Relaxed structures: Fm-3m Li2Te(111) on R-3m Bi4Te3(10-14)

4 cells of Li2Te(111) on 1 of Bi4Te3(10-14), with [10-1] along [1-210]; the film is strained by −2.9% and −4.8% in the plane and +1.8% along its normal. The learned potential PET-MAD placed the film on the substrate, for up to three pairs of terminations. DFT then relaxed up to 6 Å on each side of the interface, with the rest of the substrate held and the rest of the film rigid, and the same atoms of each slab alone.

The interface (28 Bi, 40 Li and 41 Te atoms), relaxed in r2SCAN+rVV10:
109
Lattice="4.4539 0 0 0 15.1251 0 0 0 57.6" pbc="T T F"
Bi 2.225 0.629 7.195
Te 4.45 2.676 7.208
Bi 2.224 4.865 8.277
Te 0.003 7.001 8.526
Bi 2.225 9.457 9.237
Te 0 11.481 9.697
Bi 2.23 14.61 9.973
Bi 0.003 1.409 10.787
Te 2.227 4.144 11.128
Bi 4.452 6.239 11.682
Te 2.228 8.551 12.172
Bi 0 10.892 12.742
Te 2.227 12.925 13.374
Bi 0 0.67 13.704
Bi 2.227 2.652 14.354
Te 0 5.521 14.684
Bi 2.227 7.554 15.316
Te 0 9.879 15.843
Bi 2.227 12.204 16.369
Te 0 14.237 17.001
Bi 2.227 1.981 17.331
Bi 0 3.963 17.982
Te 2.227 6.833 18.311
Bi 0 8.866 18.943
Te 2.227 11.19 19.47
Bi 0 13.515 19.997
Te 2.227 0.423 20.629
Bi 0 3.293 20.958
Bi 2.227 5.275 21.609
Te 0 8.144 21.939
Bi 2.227 10.177 22.571
Te 0 12.502 23.097
Bi 2.227 14.827 23.624
Te 0 1.735 24.256
Bi 2.227 4.604 24.586
Bi 0 6.586 25.236
Te 2.227 9.456 25.566
Bi 0 11.489 26.198
Te 2.2 13.793 26.689
Bi 4.44 0.918 27.269
Te 2.203 2.979 27.802
Bi 0.031 5.889 28.196
Bi 2.29 7.887 28.864
Te 4.399 10.832 29.252
Bi 2.236 12.688 30.071
Te 4.328 0.03 30.385
Bi 2.285 2.287 30.756
Te 4.335 4.405 31.195
Bi 2.744 7.006 31.699
Li 0.022 0.499 33.297
Li 2.277 11.975 33.258
Li 2.241 4.533 33.607
Li 0.147 8.086 33.63
Te 2.245 1.852 34.244
Te 2.331 9.414 34.296
Te 0.046 13.162 34.351
Te 0.033 5.674 34.783
Li 2.265 14.415 35.334
Li 0.017 3.056 35.383
Li 0.083 10.676 35.361
Li 2.266 6.949 35.593
Li 2.254 1.857 37.201
Li 2.276 9.44 37.229
Li 0.034 13.216 37.166
Li 0.032 5.652 37.446
Te 0.031 3.082 38.243
Te 0.043 10.677 38.211
Te 2.262 14.457 38.211
Te 2.261 6.928 38.34
Li 0.035 0.578 39.236
Li 2.262 4.359 39.236
Li 0.035 8.14 39.236
Li 2.262 11.922 39.236
Li 0.038 3.123 41.069
Li 2.265 6.904 41.069
Li 0.038 10.685 41.069
Li 2.265 14.467 41.069
Te 0.035 0.59 42.059
Te 2.262 4.371 42.059
Te 0.035 8.152 42.059
Te 2.262 11.933 42.059
Li 2.262 1.838 43.048
Li 0.035 5.62 43.048
Li 2.262 9.401 43.048
Li 0.035 13.182 43.048
Li 0.038 0.602 44.881
Li 2.265 4.383 44.881
Li 0.038 8.165 44.881
Li 2.265 11.946 44.881
Te 2.262 1.85 45.871
Te 0.035 5.631 45.871
Te 2.262 9.412 45.871
Te 0.035 13.194 45.871
Li 0.035 3.094 46.856
Li 2.262 6.876 46.856
Li 0.035 10.657 46.856
Li 2.262 14.438 46.856
Li 2.271 1.853 48.655
Li 0.044 5.634 48.655
Li 2.271 9.416 48.655
Li 0.044 13.197 48.655
Te 0.039 3.1 49.678
Te 2.266 6.881 49.678
Te 0.039 10.662 49.678
Te 2.266 14.444 49.678
Li 0.039 0.563 50.449
Li 2.266 4.345 50.449
Li 0.039 8.126 50.449
Li 2.266 11.907 50.449

The strained slab of Fm-3m Li2Te(111) alone (40 Li and 20 Te atoms), relaxed in r2SCAN+rVV10:
60
Lattice="4.4539 0 0 0 15.1251 0 0 0 30.24" pbc="T T F"
Li 0.021 0.646 6.743
Li 2.248 4.427 6.743
Li 0.021 8.209 6.743
Li 2.248 11.99 6.743
Te 2.245 1.89 7.516
Te 0.018 5.671 7.516
Te 2.245 9.453 7.516
Te 0.018 13.234 7.516
Li 0.018 3.139 8.539
Li 2.245 6.921 8.539
Li 0.018 10.702 8.539
Li 2.245 14.483 8.539
Li 2.242 1.894 10.332
Li 0.015 5.676 10.332
Li 2.242 9.457 10.332
Li 0.015 13.238 10.332
Te 0.013 3.139 11.327
Te 2.24 6.921 11.327
Te 0.013 10.702 11.327
Te 2.24 14.483 11.327
Li 0.012 0.603 12.284
Li 2.239 4.384 12.284
Li 0.012 8.165 12.284
Li 2.239 11.947 12.284
Li 0.015 3.148 14.118
Li 2.242 6.929 14.118
Li 0.015 10.71 14.118
Li 2.242 14.492 14.118
Te 0.012 0.615 15.108
Te 2.239 4.396 15.108
Te 0.012 8.177 15.108
Te 2.239 11.958 15.108
Li 2.239 1.863 16.096
Li 0.012 5.645 16.096
Li 2.239 9.426 16.096
Li 0.012 13.207 16.096
Li 0.015 0.627 17.93
Li 2.242 4.408 17.93
Li 0.015 8.19 17.93
Li 2.242 11.971 17.93
Te 2.239 1.875 18.919
Te 0.012 5.656 18.919
Te 2.239 9.438 18.919
Te 0.012 13.219 18.919
Li 0.011 3.119 19.905
Li 2.238 6.901 19.905
Li 0.011 10.682 19.905
Li 2.238 14.463 19.905
Li 2.247 1.878 21.704
Li 0.02 5.659 21.704
Li 2.247 9.441 21.704
Li 0.02 13.222 21.704
Te 0.015 3.125 22.727
Te 2.242 6.906 22.727
Te 0.015 10.687 22.727
Te 2.242 14.469 22.727
Li 0.015 0.588 23.497
Li 2.242 4.37 23.497
Li 0.015 8.151 23.497
Li 2.242 11.932 23.497
